Relaxed structures: Fm-3m Na2Te(111) on P-3m1 MgBe2N2(0001)

1 cell of Na2Te(111) on 3 of MgBe2N2(0001), with [1-10] along [1-100]; the film is strained by −0.4% and −0.4% in the plane and +0.4% along its normal. The learned potential PET-MAD placed the film on the substrate, for up to three pairs of terminations. DFT then relaxed up to 6 Å on each side of the interface, with the rest of the substrate held and the rest of the film rigid, and the same atoms of each slab alone.

The interface (24 Be, 12 Mg, 24 N, 10 Na and 5 Te atoms), relaxed in r2SCAN+rVV10:
75
Lattice="0 5.0874 0 -4.4058 -2.5437 0 0 0 53.76" pbc="T T F"
Be -4.403 0.849 7.061
Be -1.466 0.849 7.061
Be -2.935 3.392 7.061
N -4.404 -0.847 7.409
N -1.466 -0.847 7.409
N -2.935 1.696 7.409
Mg -2.932 0.002 8.856
Mg -4.4 2.545 8.856
Mg -1.463 2.545 8.856
N -4.402 0.849 10.257
N -1.465 0.849 10.257
N -2.933 3.393 10.257
Be -4.403 -0.846 10.729
Be -1.466 -0.846 10.729
Be -2.934 1.697 10.729
Be -2.937 -1.696 12.021
Be -1.469 0.848 12.021
Be 0 3.392 12.021
N -1.469 -0.848 12.5
N -2.937 1.696 12.5
N 0 1.696 12.5
Mg -2.937 0 13.897
Mg 0 0 13.897
Mg -1.469 2.544 13.897
N -2.937 -1.696 15.293
N -1.469 0.848 15.293
N 0 3.392 15.293
Be -1.469 -0.848 15.773
Be -2.937 1.696 15.773
Be 0 1.696 15.773
Be -2.937 -1.696 17.074
Be -1.469 0.848 17.074
Be 0 3.392 17.074
N -1.469 -0.848 17.553
N -2.937 1.696 17.553
N 0 1.696 17.553
Mg -2.937 0 18.95
Mg 0 0 18.95
Mg -1.469 2.544 18.95
N -2.937 -1.696 20.347
N -1.469 0.848 20.347
N 0 3.392 20.347
Be -1.469 -0.848 20.826
Be -2.937 1.696 20.826
Be 0 1.696 20.826
Be -4.405 0.847 22.121
Be -1.468 0.848 22.123
Be -2.936 3.39 22.119
N -4.4 -0.849 22.598
N -2.938 1.698 22.598
N -1.469 4.235 22.598
Mg -2.933 0 24
Mg -1.461 2.538 24.003
Mg -0.002 5.085 24
N -4.401 0.844 25.445
N -1.464 0.845 25.373
N -2.93 3.386 25.551
Be -1.442 -0.823 25.809
Be -2.923 1.659 25.798
Be -0.026 1.696 25.814
Na -2.846 3.309 28.257
Te -1.371 0.759 29.147
Na -4.301 0.755 30.235
Na -1.346 0.744 32.288
Te -4.282 0.744 33.358
Na -2.813 3.287 34.404
Na -4.282 0.744 36.498
Te -2.813 3.287 37.544
Na -1.345 0.744 38.591
Na -2.813 3.287 40.684
Te -1.345 0.744 41.731
Na -4.287 0.741 42.784
Na -1.337 0.749 44.846
Te -4.279 0.745 45.95
Na -2.812 3.29 46.831

The strained slab of Fm-3m Na2Te(111) alone (10 Na and 5 Te atoms), relaxed in r2SCAN+rVV10:
15
Lattice="0 5.0874 0 -4.4058 -2.5437 0 0 0 32" pbc="T T F"
Na -2.797 3.282 6.725
Te -1.325 0.736 7.596
Na -4.265 0.733 8.686
Na -1.326 0.731 10.743
Te -4.259 0.733 11.802
Na -2.791 3.277 12.848
Na -4.259 0.733 14.942
Te -2.791 3.277 15.988
Na -1.322 0.733 17.035
Na -2.791 3.277 19.128
Te -1.322 0.733 20.175
Na -4.264 0.73 21.229
Na -1.314 0.738 23.29
Te -4.256 0.734 24.394
Na -2.79 3.279 25.275
